Relaxed structures from a DFT study of NH3 adsorbed on bare Al(111)

They can include metastable forms and reference structures, such as a clean host or a free molecule. Learned potentials proposed many of the starting structures, and made any amorphous part.

A slab (Al64H3N), relaxed in rev-vdW-DF2 with the first 32 atoms held:
68
Lattice="11.4311 0 0 -5.7155 9.8996 0 0 0 24.3192" pbc="T T F"
Al 0 1.65 5.066
Al 2.857 1.65 5.066
Al 5.716 1.65 5.066
Al 8.573 1.65 5.066
Al -1.429 4.125 5.066
Al 1.429 4.125 5.066
Al 4.286 4.125 5.066
Al 7.145 4.125 5.066
Al -2.857 6.6 5.066
Al 0 6.6 5.066
Al 2.857 6.6 5.066
Al 5.716 6.6 5.066
Al -4.286 9.075 5.066
Al -1.429 9.075 5.066
Al 1.429 9.075 5.066
Al 4.286 9.075 5.066
Al 1.429 0.825 7.4
Al 4.286 0.825 7.4
Al 7.145 0.825 7.4
Al 10.002 0.825 7.4
Al 0 3.3 7.4
Al 2.858 3.3 7.4
Al 5.716 3.3 7.4
Al 8.573 3.3 7.4
Al -1.429 5.775 7.4
Al 1.429 5.775 7.4
Al 4.286 5.775 7.4
Al 7.145 5.775 7.4
Al -2.857 8.249 7.4
Al 0 8.249 7.4
Al 2.858 8.249 7.4
Al 5.716 8.249 7.4
Al 4.291 2.469 9.747
Al 7.154 2.47 9.746
Al 5.723 4.949 9.747
Al 0.005 9.898 9.75
Al -1.411 2.467 9.758
Al 1.433 2.47 9.758
Al -2.854 4.947 9.75
Al 2.872 4.941 9.758
Al 0.015 4.969 9.761
Al -4.277 7.426 9.753
Al -1.402 7.409 9.758
Al 1.42 7.402 9.761
Al 4.294 7.424 9.758
Al -5.703 9.892 9.765
Al -2.854 9.891 9.752
Al 2.873 9.888 9.758
Al 0.025 1.634 12.141
Al 2.883 1.635 12.121
Al 5.736 1.641 12.113
Al 8.596 1.636 12.125
Al -1.415 4.11 12.092
Al 1.46 4.107 12.117
Al 4.316 4.108 12.113
Al 7.162 4.112 12.113
Al -2.837 6.583 12.102
Al 2.89 6.582 12.117
Al 5.742 6.586 12.122
Al -4.266 9.063 12.131
Al -1.404 9.066 12.101
Al 1.448 9.069 12.092
Al 4.313 9.061 12.141
Al 0.029 6.583 12.372
N 0.03 6.582 14.483
H 0.007 5.622 14.847
H 0.874 7.042 14.847
H -0.791 7.084 14.845

A slab (Al64H3N), relaxed in vdW-DF2 with the first 32 atoms held:
68
Lattice="11.5698 0 0 -5.7849 10.0198 0 0 0 24.6144" pbc="T T F"
Al 0 1.67 5.128
Al 2.892 1.67 5.128
Al 5.785 1.67 5.128
Al 8.678 1.67 5.128
Al -1.446 4.175 5.128
Al 1.446 4.175 5.128
Al 4.338 4.175 5.128
Al 7.231 4.175 5.128
Al -2.892 6.68 5.128
Al 0 6.68 5.128
Al 2.892 6.68 5.128
Al 5.785 6.68 5.128
Al -4.338 9.185 5.128
Al -1.446 9.185 5.128
Al 1.446 9.185 5.128
Al 4.338 9.185 5.128
Al 1.446 0.835 7.49
Al 4.338 0.835 7.49
Al 7.231 0.835 7.49
Al 10.124 0.835 7.49
Al 0 3.34 7.49
Al 2.892 3.34 7.49
Al 5.785 3.34 7.49
Al 8.678 3.34 7.49
Al -1.446 5.845 7.49
Al 1.446 5.845 7.49
Al 4.338 5.845 7.49
Al 7.231 5.845 7.49
Al -2.892 8.349 7.49
Al 0 8.349 7.49
Al 2.892 8.349 7.49
Al 5.785 8.349 7.49
Al -1.414 2.49 9.881
Al 1.465 2.494 9.877
Al 4.356 2.491 9.865
Al 7.255 2.492 9.868
Al -2.87 5.001 9.876
Al 0.028 5.024 9.873
Al 2.92 4.994 9.885
Al 5.806 5.002 9.865
Al -4.315 7.508 9.869
Al -1.408 7.493 9.868
Al 1.448 7.483 9.873
Al 4.357 7.504 9.878
Al -5.759 10.005 9.882
Al -2.875 10.002 9.87
Al 0.019 10.005 9.875
Al 2.922 10 9.881
Al 0.049 1.642 12.299
Al 2.94 1.638 12.275
Al 5.824 1.647 12.27
Al 8.721 1.645 12.294
Al 1.495 4.148 12.283
Al 4.388 4.147 12.267
Al -1.403 4.159 12.257
Al 7.271 4.152 12.27
Al -2.839 6.655 12.263
Al 2.939 6.652 12.283
Al 5.835 6.655 12.275
Al -1.398 9.149 12.264
Al -4.293 9.158 12.279
Al 1.482 9.157 12.255
Al 4.387 9.157 12.299
Al 0.055 6.648 12.628
N 0.061 6.646 14.808
H 0.1 5.692 15.177
H -0.783 7.089 15.18
H 0.868 7.154 15.177

A slab (Al64H3N), relaxed in RPBE with the first 32 atoms held:
68
Lattice="11.4942 0 0 -5.7471 9.9543 0 0 0 24.4536" pbc="T T F"
Al 0 1.659 5.095
Al 2.873 1.659 5.095
Al 5.748 1.659 5.095
Al 8.621 1.659 5.095
Al -1.437 4.148 5.095
Al 1.437 4.148 5.095
Al 4.31 4.148 5.095
Al 7.184 4.148 5.095
Al -2.873 6.636 5.095
Al 0 6.636 5.095
Al 2.873 6.636 5.095
Al 5.748 6.636 5.095
Al -4.31 9.125 5.095
Al -1.437 9.125 5.095
Al 1.437 9.125 5.095
Al 4.31 9.125 5.095
Al 1.437 0.829 7.441
Al 4.31 0.829 7.441
Al 7.184 0.829 7.441
Al 10.058 0.829 7.441
Al 0 3.319 7.441
Al 2.873 3.319 7.441
Al 5.748 3.319 7.441
Al 8.621 3.319 7.441
Al -1.437 5.807 7.441
Al 1.437 5.807 7.441
Al 4.31 5.807 7.441
Al 7.184 5.807 7.441
Al -2.873 8.295 7.441
Al 0 8.295 7.441
Al 2.873 8.295 7.441
Al 5.748 8.295 7.441
Al 5.748 -0.001 9.795
Al -1.424 2.484 9.8
Al 1.437 2.487 9.8
Al 4.31 2.486 9.791
Al 7.189 2.486 9.791
Al -2.872 4.977 9.796
Al 0.01 4.999 9.812
Al 2.882 4.972 9.802
Al 5.75 4.979 9.792
Al 1.422 7.446 9.812
Al -4.304 7.468 9.795
Al -1.412 7.452 9.81
Al 4.313 7.466 9.799
Al -5.739 9.95 9.805
Al -2.873 9.948 9.795
Al 2.883 9.945 9.8
Al -1.432 4.137 12.142
Al -1.423 9.123 12.149
Al 1.447 9.124 12.142
Al 0.016 1.648 12.178
Al 2.887 1.651 12.162
Al 5.757 1.656 12.159
Al 8.634 1.65 12.166
Al 1.455 4.136 12.161
Al 4.329 4.137 12.156
Al 7.192 4.14 12.159
Al -2.862 6.626 12.15
Al 2.895 6.626 12.159
Al 5.763 6.629 12.162
Al -4.299 9.118 12.169
Al 4.328 9.117 12.178
Al 0.017 6.626 12.453
N 0.02 6.627 14.617
H -0.084 5.676 14.984
H 0.896 7.012 14.982
H -0.752 7.194 14.982
